Relaxed structures from a DFT study of these cases:
- WCl5 adsorbed on a full inhibitor layer of bis(dimethylamino)dimethylsilane (bound by SiMe2(NMe2)2 → SiC4H12N* + C2H6N*; 1.1 per nm²) on bare TiN(100)
- the reaction [C2H6N]* + WCl5 → Cl* + [C2H6N]WCl4* at a full inhibitor layer of bis(dimethylamino)dimethylsilane (bound by SiMe2(NMe2)2 → SiC4H12N* + C2H6N*; 1.1 per nm²) on bare TiN(100)
- the reaction WCl5 → WCl4* + Cl* at a full inhibitor layer of bis(dimethylamino)dimethylsilane (bound by SiMe2(NMe2)2 → SiC4H12N* + C2H6N*; 1.1 per nm²) on bare TiN(100)
- WCl5 adsorbed on a full inhibitor layer of bis(dimethylamino)dimethylsilane (bound by SiMe2(NMe2)2 → SiC4H12N* + C2H6N*; 1.1 per nm²), less one molecule per cell, on bare TiN(100)
- the reaction WCl5 → WCl4* + Cl* at a full inhibitor layer of bis(dimethylamino)dimethylsilane (bound by SiMe2(NMe2)2 → SiC4H12N* + C2H6N*; 1.1 per nm²), less one molecule per cell, on bare TiN(100)

They can include metastable forms and reference structures, such as a clean host or a free molecule. Learned potentials proposed many of the starting structures, and made any amorphous part.

A slab (C12Cl5H36N84Si2Ti80W, net moment 2 μB), relaxed in r2SCAN+rVV10 with the first 80 atoms held:
220
Lattice="13.3585 0 0 0 13.3585 0 0 0 25" pbc="T T F"
N 0 0 6
N 6.679 0 6
Ti 4.676 0.668 6
Ti 11.355 0.668 6
N 2.672 1.336 6
N 9.351 1.336 6
Ti 0.668 2.004 6
Ti 7.347 2.004 6
N 5.343 2.672 6
N 12.023 2.672 6
Ti 3.34 3.34 6
Ti 10.019 3.34 6
N 1.336 4.008 6
N 8.015 4.008 6
Ti 6.011 4.676 6
Ti 12.691 4.676 6
N 4.008 5.343 6
N 10.687 5.343 6
Ti 2.004 6.011 6
Ti 8.683 6.011 6
N 0 6.679 6
N 6.679 6.679 6
Ti 4.676 7.347 6
Ti 11.355 7.347 6
N 2.672 8.015 6
N 9.351 8.015 6
Ti 0.668 8.683 6
Ti 7.347 8.683 6
N 5.343 9.351 6
N 12.023 9.351 6
Ti 3.34 10.019 6
Ti 10.019 10.019 6
N 1.336 10.687 6
N 8.015 10.687 6
Ti 6.011 11.355 6
Ti 12.691 11.355 6
N 4.008 12.023 6
N 10.687 12.023 6
Ti 2.004 12.691 6
Ti 8.683 12.691 6
Ti 0 0 8.112
Ti 6.679 0 8.112
N 4.676 0.668 8.112
N 11.355 0.668 8.112
Ti 2.672 1.336 8.112
Ti 9.351 1.336 8.112
N 0.668 2.004 8.112
N 7.347 2.004 8.112
Ti 5.343 2.672 8.112
Ti 12.023 2.672 8.112
N 3.34 3.34 8.112
N 10.019 3.34 8.112
Ti 1.336 4.008 8.112
Ti 8.015 4.008 8.112
N 6.011 4.676 8.112
N 12.691 4.676 8.112
Ti 4.008 5.343 8.112
Ti 10.687 5.343 8.112
N 2.004 6.011 8.112
N 8.683 6.011 8.112
Ti 0 6.679 8.112
Ti 6.679 6.679 8.112
N 4.676 7.347 8.112
N 11.355 7.347 8.112
Ti 2.672 8.015 8.112
Ti 9.351 8.015 8.112
N 0.668 8.683 8.112
N 7.347 8.683 8.112
Ti 5.343 9.351 8.112
Ti 12.023 9.351 8.112
N 3.34 10.019 8.112
N 10.019 10.019 8.112
Ti 1.336 10.687 8.112
Ti 8.015 10.687 8.112
N 6.011 11.355 8.112
N 12.691 11.355 8.112
Ti 4.008 12.023 8.112
Ti 10.687 12.023 8.112
N 2.004 12.691 8.112
N 8.683 12.691 8.112
N 6.679 0.004 10.235
Ti 4.688 0.658 10.227
Ti 11.387 0.66 10.207
N 2.678 1.336 10.24
N 9.36 1.34 10.238
Ti 0.659 1.968 10.215
Ti 7.328 1.986 10.233
N 5.343 2.675 10.244
N 12.025 2.672 10.236
Ti 3.35 3.348 10.215
Ti 10.025 3.358 10.229
N 1.332 4.005 10.241
N 8.009 4.007 10.242
Ti 6.001 4.695 10.233
Ti 12.676 4.693 10.235
N 4.003 5.341 10.244
N 10.684 5.343 10.242
Ti 2.016 6.033 10.223
Ti 8.695 6.017 10.24
N 0.002 6.679 10.239
Ti 4.662 7.325 10.21
Ti 11.348 7.329 10.231
N 2.673 8.02 10.249
N 9.351 8.014 10.239
Ti 0.668 8.668 10.225
Ti 7.342 8.664 10.217
N 5.345 9.35 10.235
N 12.025 9.355 10.241
Ti 3.343 10.012 10.216
Ti 10.023 10.011 10.221
N 1.337 10.682 10.232
N 8.016 10.683 10.231
Ti 6.019 11.382 10.229
Ti 12.705 11.385 10.209
N 4.002 12.021 10.235
N 10.685 12.025 10.236
Ti 1.983 12.7 10.21
Ti 8.666 12.703 10.221
N 0.001 -0.001 10.251
N 6.677 6.679 10.253
Ti 2.588 1.361 12.223
Ti 9.361 1.365 12.223
Ti 12.05 2.649 12.226
Ti 5.361 2.761 12.24
Ti 1.342 4.011 12.22
Ti 8.009 4.011 12.231
Ti 0.092 6.668 12.244
Ti 9.265 8.054 12.237
Ti 5.369 9.338 12.226
Ti 12.04 9.432 12.219
Ti 1.331 10.68 12.216
Ti 8.02 10.685 12.217
Ti 3.981 11.933 12.231
Ti 10.667 12.037 12.222
N 11.349 0.668 12.347
N 3.329 3.317 12.33
Ti 10.655 5.225 12.326
Ti 3.967 5.351 12.335
N 1.99 6.02 12.337
Ti 6.644 6.661 12.338
N 4.668 7.351 12.291
Ti 2.702 8.057 12.336
N 7.35 8.702 12.339
N 3.345 10.033 12.327
N 2.016 12.679 12.326
Ti 6.797 13.32 12.316
N 0.672 2.006 12.372
N 7.345 2.011 12.372
N 10.019 3.317 12.397
N 6.009 4.671 12.375
N 12.702 4.676 12.363
N 8.679 6.017 12.363
N 0.66 8.695 12.363
N 10.022 10.022 12.38
N 6.009 11.348 12.36
N 12.684 11.342 12.355
N 8.709 12.69 12.389
Ti 0.002 13.322 12.551
N 4.66 0.67 12.671
N 11.355 7.365 12.664
Si 4.879 0.445 14.39
Si 11.307 7.099 14.393
N 0.006 13.25 14.515
N 10.745 5.414 14.638
H 3.797 11.445 14.609
N 6.595 13.319 14.631
H 0.468 6.704 14.724
H 12.949 1.915 14.809
Cl 3.66 5.13 14.805
H 9.072 8.237 14.845
H 6.199 11.242 14.836
H 0.8 11.314 14.771
H 7.296 1.946 14.902
H 12.684 4.571 14.85
H 8.684 5.897 14.882
Cl 6.452 7.123 14.865
Cl 3.064 8.41 14.901
H 2.737 12.792 15.04
H 8.523 0.679 15.081
H 5.117 2.874 15.059
H 11.328 3.456 15.108
H 9.093 4.185 15.076
H 7.896 11.715 15.051
C 3.774 12.447 15.063
C 12.997 7.277 15.165
C 10.098 8.251 15.238
H 13.326 8.319 15.158
H 10.455 9.283 15.192
C 6.855 12.006 15.245
C 7.477 0.944 15.283
C 12.794 0.953 15.306
H 3.506 2.267 15.328
C 11.687 4.478 15.273
C 9.429 5.212 15.272
C 0.131 12.028 15.269
C 4.561 1.984 15.37
H 12.522 11.511 15.41
H 11.707 0.828 15.469
H 4.049 12.281 16.11
H 12.971 6.95 16.21
H 13.265 1.021 16.297
H 10.009 7.967 16.292
H 6.721 12.047 16.334
H 0.55 12.21 16.269
H 7.333 0.945 16.37
H 4.814 1.825 16.423
H 11.741 4.642 16.356
H 9.488 5.335 16.36
W 4.449 6.914 16.376
H 6.923 9.474 17.18
N 5.099 8.434 17.359
H 7.071 7.738 17.538
H 3.241 9.409 17.472
H 4.659 10.484 17.488
Cl 5.667 5.277 17.552
Cl 2.533 6.566 17.685
C 6.488 8.633 17.738
C 4.26 9.521 17.832
H 6.55 8.866 18.807
H 4.248 9.532 18.928

A slab (C10ClH30N83Si2Ti80), relaxed in r2SCAN+rVV10 with the first 80 atoms held:
206
Lattice="13.3585 0 0 0 13.3585 0 0 0 25" pbc="T T F"
N 0 0 6
N 6.679 0 6
Ti 4.676 0.668 6
Ti 11.355 0.668 6
N 2.672 1.336 6
N 9.351 1.336 6
Ti 0.668 2.004 6
Ti 7.347 2.004 6
N 5.343 2.672 6
N 12.023 2.672 6
Ti 3.34 3.34 6
Ti 10.019 3.34 6
N 1.336 4.008 6
N 8.015 4.008 6
Ti 6.011 4.676 6
Ti 12.691 4.676 6
N 4.008 5.343 6
N 10.687 5.343 6
Ti 2.004 6.011 6
Ti 8.683 6.011 6
N 0 6.679 6
N 6.679 6.679 6
Ti 4.676 7.347 6
Ti 11.355 7.347 6
N 2.672 8.015 6
N 9.351 8.015 6
Ti 0.668 8.683 6
Ti 7.347 8.683 6
N 5.343 9.351 6
N 12.023 9.351 6
Ti 3.34 10.019 6
Ti 10.019 10.019 6
N 1.336 10.687 6
N 8.015 10.687 6
Ti 6.011 11.355 6
Ti 12.691 11.355 6
N 4.008 12.023 6
N 10.687 12.023 6
Ti 2.004 12.691 6
Ti 8.683 12.691 6
Ti 0 0 8.112
Ti 6.679 0 8.112
N 4.676 0.668 8.112
N 11.355 0.668 8.112
Ti 2.672 1.336 8.112
Ti 9.351 1.336 8.112
N 0.668 2.004 8.112
N 7.347 2.004 8.112
Ti 5.343 2.672 8.112
Ti 12.023 2.672 8.112
N 3.34 3.34 8.112
N 10.019 3.34 8.112
Ti 1.336 4.008 8.112
Ti 8.015 4.008 8.112
N 6.011 4.676 8.112
N 12.691 4.676 8.112
Ti 4.008 5.343 8.112
Ti 10.687 5.343 8.112
N 2.004 6.011 8.112
N 8.683 6.011 8.112
Ti 0 6.679 8.112
Ti 6.679 6.679 8.112
N 4.676 7.347 8.112
N 11.355 7.347 8.112
Ti 2.672 8.015 8.112
Ti 9.351 8.015 8.112
N 0.668 8.683 8.112
N 7.347 8.683 8.112
Ti 5.343 9.351 8.112
Ti 12.023 9.351 8.112
N 3.34 10.019 8.112
N 10.019 10.019 8.112
Ti 1.336 10.687 8.112
Ti 8.015 10.687 8.112
N 6.011 11.355 8.112
N 12.691 11.355 8.112
Ti 4.008 12.023 8.112
Ti 10.687 12.023 8.112
N 2.004 12.691 8.112
N 8.683 12.691 8.112
N 6.678 0.001 10.236
Ti 4.687 0.659 10.223
Ti 11.388 0.659 10.206
N 2.678 1.334 10.239
N 9.359 1.34 10.238
Ti 0.661 1.973 10.215
Ti 7.324 1.984 10.236
N 5.344 2.676 10.235
N 12.024 2.671 10.234
Ti 3.35 3.331 10.224
Ti 10.024 3.359 10.229
N 1.334 4.002 10.238
N 8.013 4.006 10.24
Ti 6.017 4.694 10.222
Ti 12.674 4.688 10.229
N 4.005 5.344 10.235
N 10.681 5.344 10.243
Ti 1.999 6.02 10.218
Ti 8.688 6.025 10.243
N 13.354 6.679 10.235
Ti 4.691 7.337 10.197
Ti 11.346 7.33 10.225
N 2.675 8.019 10.233
N 9.352 8.015 10.239
Ti 0.651 8.677 10.216
Ti 7.344 8.658 10.219
N 5.346 9.354 10.236
N 12.021 9.356 10.24
Ti 3.343 10.026 10.223
Ti 10.022 10.008 10.225
N 1.336 10.685 10.231
N 8.017 10.681 10.232
Ti 6.02 11.378 10.229
Ti 12.705 11.384 10.209
N 4.004 12.024 10.241
N 10.684 12.025 10.237
Ti 1.984 12.703 10.213
Ti 8.666 12.703 10.222
N 0.002 0 10.253
N 6.682 6.678 10.26
Ti 2.584 1.363 12.223
Ti 9.362 1.365 12.222
Ti 12.051 2.648 12.223
Ti 5.359 2.766 12.233
Ti 1.344 4.013 12.216
Ti 8.01 4.013 12.228
Ti 3.983 5.361 12.23
Ti 0.093 6.663 12.23
Ti 2.679 8.043 12.221
Ti 9.255 8.054 12.243
Ti 5.368 9.332 12.226
Ti 12.047 9.434 12.218
Ti 1.335 10.681 12.218
Ti 8.02 10.687 12.217
Ti 3.976 11.928 12.231
Ti 10.667 12.036 12.222
N 11.349 0.668 12.349
Ti 10.662 5.221 12.321
N 4.651 7.356 12.305
N 2.02 12.68 12.336
Ti 6.797 13.318 12.31
N 0.671 2.009 12.371
N 7.344 2.011 12.373
N 3.334 3.338 12.382
N 10.021 3.316 12.401
N 6 4.672 12.366
N 12.704 4.675 12.365
N 2.008 6.02 12.396
N 8.684 6.015 12.363
Ti 6.65 6.656 12.41
N 0.664 8.688 12.377
N 7.344 8.701 12.351
N 3.342 10.012 12.397
N 10.023 10.021 12.38
N 6.007 11.348 12.366
N 12.684 11.342 12.358
N 8.707 12.69 12.394
Ti 0.002 13.325 12.529
N 4.656 0.671 12.67
N 11.366 7.367 12.673
Si 4.92 0.623 14.383
Si 11.208 7.143 14.387
N 0.02 13.272 14.512
N 6.59 0.015 14.65
H 5.381 3.128 14.736
N 10.757 5.429 14.651
H 8.861 8.119 14.724
H 12.9 1.917 14.801
H 12.739 4.695 14.844
Cl 6.422 6.824 14.831
H 0.879 11.374 14.769
H 3.706 11.804 14.849
H 7.472 1.929 14.86
H 8.668 5.783 14.887
H 0.325 6.919 14.91
H 6.051 11.33 14.854
H 8.575 0.56 15.079
H 11.454 3.517 15.145
H 9.191 4.099 15.084
C 9.873 8.213 15.145
H 10.16 9.267 15.112
H 7.767 11.685 15.087
H 2.695 13.214 15.131
C 4.792 2.315 15.184
H 3.751 2.648 15.183
H 13.078 8.536 15.219
C 3.716 12.832 15.237
C 7.559 0.927 15.274
C 12.755 0.948 15.29
C 11.755 4.56 15.287
C 9.456 5.146 15.278
C 12.818 7.476 15.288
C 0.162 12.05 15.256
C 6.749 12.05 15.273
H 11.665 0.801 15.42
H 12.572 11.487 15.355
H 5.126 2.25 16.224
H 9.752 7.923 16.195
H 13.193 1.025 16.298
H 12.717 7.22 16.348
H 0.539 12.233 16.274
H 3.951 12.755 16.303
H 7.422 0.971 16.362
H 11.812 4.745 16.367
H 9.506 5.28 16.367
H 6.607 12.103 16.359

A molecule (C2Cl4H6NW, net moment 1 μB), relaxed in r2SCAN+rVV10:
14
C2Cl4H6NW
C 1.126 -0.723 0.879
N 0.208 0.071 0.064
C 0.78 1.364 -0.306
H 0.758 -1.736 1.001
H 1.239 -0.261 1.864
H 2.102 -0.748 0.387
H 1.594 1.217 -1.022
H 1.182 1.842 0.592
H 0.027 2.007 -0.75
W -1.503 -0.505 -0.451
Cl -2.938 1.134 0.25
Cl -1.953 -1.635 1.53
Cl -1.437 0.494 -2.549
Cl -1.185 -2.521 -1.489

A slab (C6Cl5H18N82SiTi80W, net moment 0.8 μB), relaxed in r2SCAN+rVV10 with the first 80 atoms held:
193
Lattice="13.3585 0 0 0 13.3585 0 0 0 22.5" pbc="T T F"
N 0 0 6
N 6.679 0 6
Ti 4.676 0.668 6
Ti 11.355 0.668 6
N 2.672 1.336 6
N 9.351 1.336 6
Ti 0.668 2.004 6
Ti 7.347 2.004 6
N 5.343 2.672 6
N 12.023 2.672 6
Ti 3.34 3.34 6
Ti 10.019 3.34 6
N 1.336 4.008 6
N 8.015 4.008 6
Ti 6.011 4.676 6
Ti 12.691 4.676 6
N 4.008 5.343 6
N 10.687 5.343 6
Ti 2.004 6.011 6
Ti 8.683 6.011 6
N 0 6.679 6
N 6.679 6.679 6
Ti 4.676 7.347 6
Ti 11.355 7.347 6
N 2.672 8.015 6
N 9.351 8.015 6
Ti 0.668 8.683 6
Ti 7.347 8.683 6
N 5.343 9.351 6
N 12.023 9.351 6
Ti 3.34 10.019 6
Ti 10.019 10.019 6
N 1.336 10.687 6
N 8.015 10.687 6
Ti 6.011 11.355 6
Ti 12.691 11.355 6
N 4.008 12.023 6
N 10.687 12.023 6
Ti 2.004 12.691 6
Ti 8.683 12.691 6
Ti 0 0 8.112
Ti 6.679 0 8.112
N 4.676 0.668 8.112
N 11.355 0.668 8.112
Ti 2.672 1.336 8.112
Ti 9.351 1.336 8.112
N 0.668 2.004 8.112
N 7.347 2.004 8.112
Ti 5.343 2.672 8.112
Ti 12.023 2.672 8.112
N 3.34 3.34 8.112
N 10.019 3.34 8.112
Ti 1.336 4.008 8.112
Ti 8.015 4.008 8.112
N 6.011 4.676 8.112
N 12.691 4.676 8.112
Ti 4.008 5.343 8.112
Ti 10.687 5.343 8.112
N 2.004 6.011 8.112
N 8.683 6.011 8.112
Ti 0 6.679 8.112
Ti 6.679 6.679 8.112
N 4.676 7.347 8.112
N 11.355 7.347 8.112
Ti 2.672 8.015 8.112
Ti 9.351 8.015 8.112
N 0.668 8.683 8.112
N 7.347 8.683 8.112
Ti 5.343 9.351 8.112
Ti 12.023 9.351 8.112
N 3.34 10.019 8.112
N 10.019 10.019 8.112
Ti 1.336 10.687 8.112
Ti 8.015 10.687 8.112
N 6.011 11.355 8.112
N 12.691 11.355 8.112
Ti 4.008 12.023 8.112
Ti 10.687 12.023 8.112
N 2.004 12.691 8.112
N 8.683 12.691 8.112
N 0.001 0.003 10.233
Ti 4.701 0.661 10.236
Ti 11.359 0.676 10.201
N 2.672 1.335 10.239
N 9.356 1.342 10.232
Ti 0.654 2.033 10.223
Ti 7.344 1.99 10.228
N 5.343 2.669 10.236
Ti 3.334 3.33 10.212
Ti 10.051 3.357 10.215
N 8.022 4.008 10.233
Ti 6.004 4.668 10.228
N 4 5.353 10.236
Ti 1.975 5.996 10.221
Ti 8.697 6.017 10.204
N 6.678 6.679 10.235
Ti 11.375 7.317 10.222
Ti 4.676 7.376 10.201
N 2.667 8.013 10.234
N 9.346 8.017 10.239
Ti 0.661 8.677 10.21
Ti 7.303 8.702 10.215
N 12.02 9.345 10.233
Ti 3.379 10.019 10.228
Ti 10.021 10.007 10.215
N 1.343 10.683 10.236
N 8.016 10.683 10.235
Ti 6.003 11.35 10.238
Ti 12.689 11.354 10.209
N 4.01 12.027 10.239
N 10.682 12.024 10.235
Ti 2.011 12.696 10.226
Ti 8.659 12.693 10.231
N 6.68 13.352 10.239
N 12.025 2.682 10.268
N 1.327 4.012 10.271
N 10.694 5.343 10.271
N 0 6.673 10.273
N 5.342 9.354 10.256
Ti 12.686 4.681 10.411
Ti 2.592 1.349 12.222
Ti 9.361 1.347 12.218
Ti 5.371 2.762 12.235
Ti 8.017 4.009 12.215
Ti 4.003 5.351 12.217
Ti 6.669 6.667 12.219
Ti 2.682 8.029 12.223
Ti 9.348 8.023 12.219
Ti 12.016 9.37 12.223
Ti 1.314 10.697 12.216
Ti 8.019 10.671 12.225
Ti 3.975 11.939 12.241
Ti 10.677 12.018 12.222
Ti 13.352 13.33 12.221
N 11.35 0.637 12.311
N 0.677 1.98 12.347
N 3.364 3.332 12.318
N 10 3.333 12.328
N 2.023 6.031 12.336
N 8.651 6.027 12.307
N 4.666 7.328 12.316
N 11.339 7.372 12.326
N 0.673 8.718 12.314
N 6.014 11.355 12.345
Ti 6.807 13.342 12.317
N 7.354 2.014 12.362
Ti 12.019 2.625 12.404
Ti 1.385 4.017 12.402
N 6.012 4.687 12.401
N 12.689 4.679 12.436
Ti 10.643 5.354 12.416
Ti 0.013 6.726 12.415
N 7.35 8.677 12.359
N 3.332 10.019 12.367
N 10.016 10.012 12.381
N 12.685 11.353 12.383
N 2.001 12.69 12.382
N 8.71 12.682 12.392
Ti 5.355 9.326 12.564
N 4.67 0.673 12.673
Si 4.955 0.587 14.396
N 5.264 9.123 14.521
N 6.651 0.048 14.624
W 12.642 4.706 14.58
H 3.162 9.062 14.666
Cl 11.895 2.403 14.824
H 5.338 3.079 14.757
Cl 1.582 3.957 14.832
Cl 10.351 5.454 14.824
Cl 0.059 6.992 14.828
H 6.167 11.346 14.848
H 3.884 11.678 14.791
H 7.47 1.996 14.853
H 7.334 9.142 14.917
H 8.625 0.665 15.03
H 7.889 11.753 15.019
C 7.599 0.99 15.243
C 4.772 2.254 15.214
H 3.726 2.563 15.235
H 3.979 7.553 15.154
C 4.052 8.656 15.16
C 6.865 12.084 15.237
C 3.832 12.693 15.213
H 2.79 13.019 15.177
C 6.404 8.755 15.335
H 6.514 7.657 15.417
H 5.124 2.194 16.249
H 4.002 8.968 16.213
H 7.48 1.009 16.333
H 6.764 12.137 16.328
H 4.116 12.583 16.265
H 6.303 9.134 16.363
Cl 12.642 4.696 16.966

A slab (C6Cl5H18N82SiTi80W, net moment 0.8 μB), relaxed in r2SCAN+rVV10 with the first 80 atoms held:
193
Lattice="13.3585 0 0 0 13.3585 0 0 0 22.5" pbc="T T F"
N 0 0 6
N 6.679 0 6
Ti 4.676 0.668 6
Ti 11.355 0.668 6
N 2.672 1.336 6
N 9.351 1.336 6
Ti 0.668 2.004 6
Ti 7.347 2.004 6
N 5.343 2.672 6
N 12.023 2.672 6
Ti 3.34 3.34 6
Ti 10.019 3.34 6
N 1.336 4.008 6
N 8.015 4.008 6
Ti 6.011 4.676 6
Ti 12.691 4.676 6
N 4.008 5.343 6
N 10.687 5.343 6
Ti 2.004 6.011 6
Ti 8.683 6.011 6
N 0 6.679 6
N 6.679 6.679 6
Ti 4.676 7.347 6
Ti 11.355 7.347 6
N 2.672 8.015 6
N 9.351 8.015 6
Ti 0.668 8.683 6
Ti 7.347 8.683 6
N 5.343 9.351 6
N 12.023 9.351 6
Ti 3.34 10.019 6
Ti 10.019 10.019 6
N 1.336 10.687 6
N 8.015 10.687 6
Ti 6.011 11.355 6
Ti 12.691 11.355 6
N 4.008 12.023 6
N 10.687 12.023 6
Ti 2.004 12.691 6
Ti 8.683 12.691 6
Ti 0 0 8.112
Ti 6.679 0 8.112
N 4.676 0.668 8.112
N 11.355 0.668 8.112
Ti 2.672 1.336 8.112
Ti 9.351 1.336 8.112
N 0.668 2.004 8.112
N 7.347 2.004 8.112
Ti 5.343 2.672 8.112
Ti 12.023 2.672 8.112
N 3.34 3.34 8.112
N 10.019 3.34 8.112
Ti 1.336 4.008 8.112
Ti 8.015 4.008 8.112
N 6.011 4.676 8.112
N 12.691 4.676 8.112
Ti 4.008 5.343 8.112
Ti 10.687 5.343 8.112
N 2.004 6.011 8.112
N 8.683 6.011 8.112
Ti 0 6.679 8.112
Ti 6.679 6.679 8.112
N 4.676 7.347 8.112
N 11.355 7.347 8.112
Ti 2.672 8.015 8.112
Ti 9.351 8.015 8.112
N 0.668 8.683 8.112
N 7.347 8.683 8.112
Ti 5.343 9.351 8.112
Ti 12.023 9.351 8.112
N 3.34 10.019 8.112
N 10.019 10.019 8.112
Ti 1.336 10.687 8.112
Ti 8.015 10.687 8.112
N 6.011 11.355 8.112
N 12.691 11.355 8.112
Ti 4.008 12.023 8.112
Ti 10.687 12.023 8.112
N 2.004 12.691 8.112
N 8.683 12.691 8.112
Ti 4.702 0.659 10.226
Ti 11.361 0.676 10.207
N 2.673 1.333 10.238
N 9.357 1.339 10.233
Ti 0.656 2.035 10.218
Ti 7.345 1.987 10.227
N 5.345 2.669 10.235
Ti 3.333 3.328 10.218
Ti 10.049 3.353 10.216
N 8.021 4.007 10.233
Ti 6.005 4.669 10.223
N 4.002 5.352 10.237
Ti 1.978 5.999 10.226
Ti 8.703 6.015 10.212
N 6.682 6.678 10.234
Ti 11.382 7.345 10.238
Ti 4.679 7.374 10.201
N 2.663 8.015 10.238
N 9.346 8.018 10.243
Ti 0.636 8.684 10.223
Ti 7.303 8.702 10.217
Ti 3.381 10.014 10.227
Ti 10.046 9.998 10.206
N 1.342 10.682 10.238
N 8.02 10.681 10.233
Ti 12.68 11.332 10.195
Ti 5.997 11.352 10.235
N 4.007 12.026 10.238
N 10.681 12.023 10.234
Ti 2.012 12.695 10.228
Ti 8.657 12.69 10.231
N 0 13.355 10.235
N 6.679 13.351 10.238
N 12.025 2.678 10.266
N 1.331 4.012 10.267
N 10.692 5.35 10.268
N 0.002 6.678 10.271
N 12.02 9.348 10.265
N 5.342 9.353 10.255
Ti 12.683 4.677 10.391
Ti 2.599 1.341 12.222
Ti 9.359 1.343 12.22
Ti 5.369 2.76 12.233
Ti 8.012 4.002 12.216
Ti 4.007 5.351 12.217
Ti 6.674 6.665 12.22
Ti 2.696 8.026 12.226
Ti 9.352 8.027 12.226
Ti 1.308 10.688 12.221
Ti 8.012 10.673 12.217
Ti 3.971 11.937 12.24
Ti 10.675 12.018 12.225
Ti 0 13.334 12.216
N 11.35 0.629 12.318
N 0.68 1.97 12.335
N 3.372 3.328 12.331
N 9.997 3.328 12.328
N 2.029 6.025 12.338
N 8.652 6.025 12.333
N 4.668 7.328 12.319
N 11.339 7.367 12.335
N 0.678 8.715 12.338
N 9.991 10.02 12.313
N 6.012 11.354 12.342
N 12.694 11.376 12.297
Ti 6.808 13.341 12.314
N 7.352 2.01 12.363
Ti 12.017 2.615 12.407
Ti 1.402 4 12.388
N 6.012 4.684 12.398
N 12.692 4.69 12.382
Ti 10.611 5.35 12.388
Ti 0.025 6.769 12.384
N 7.348 8.68 12.359
N 3.335 10.019 12.365
N 2 12.686 12.385
N 8.707 12.678 12.392
Ti 11.997 9.394 12.456
Ti 5.357 9.325 12.565
N 4.67 0.668 12.682
Si 4.965 0.583 14.401
W 12.675 4.567 14.356
N 5.264 9.127 14.523
N 6.659 0.038 14.623
H 3.16 9.072 14.667
H 7.497 1.979 14.846
H 5.373 3.069 14.757
Cl 11.873 9.712 14.788
H 6.17 11.338 14.842
H 3.885 11.683 14.802
Cl 11.9 2.37 14.907
Cl 1.529 3.819 14.903
Cl 10.469 5.363 14.885
Cl 0.129 6.765 14.874
H 7.335 9.137 14.921
H 8.638 0.636 15.028
H 7.895 11.738 15.01
C 7.616 0.974 15.24
C 4.799 2.254 15.219
H 3.756 2.573 15.238
H 3.975 7.563 15.159
C 4.05 8.667 15.162
C 6.873 12.071 15.231
C 3.839 12.697 15.226
H 2.797 13.025 15.192
C 6.403 8.755 15.337
H 6.506 7.656 15.421
H 4 8.983 16.214
H 7.497 0.997 16.329
H 5.152 2.193 16.253
H 6.775 12.121 16.322
H 4.124 12.584 16.277
H 6.302 9.137 16.364
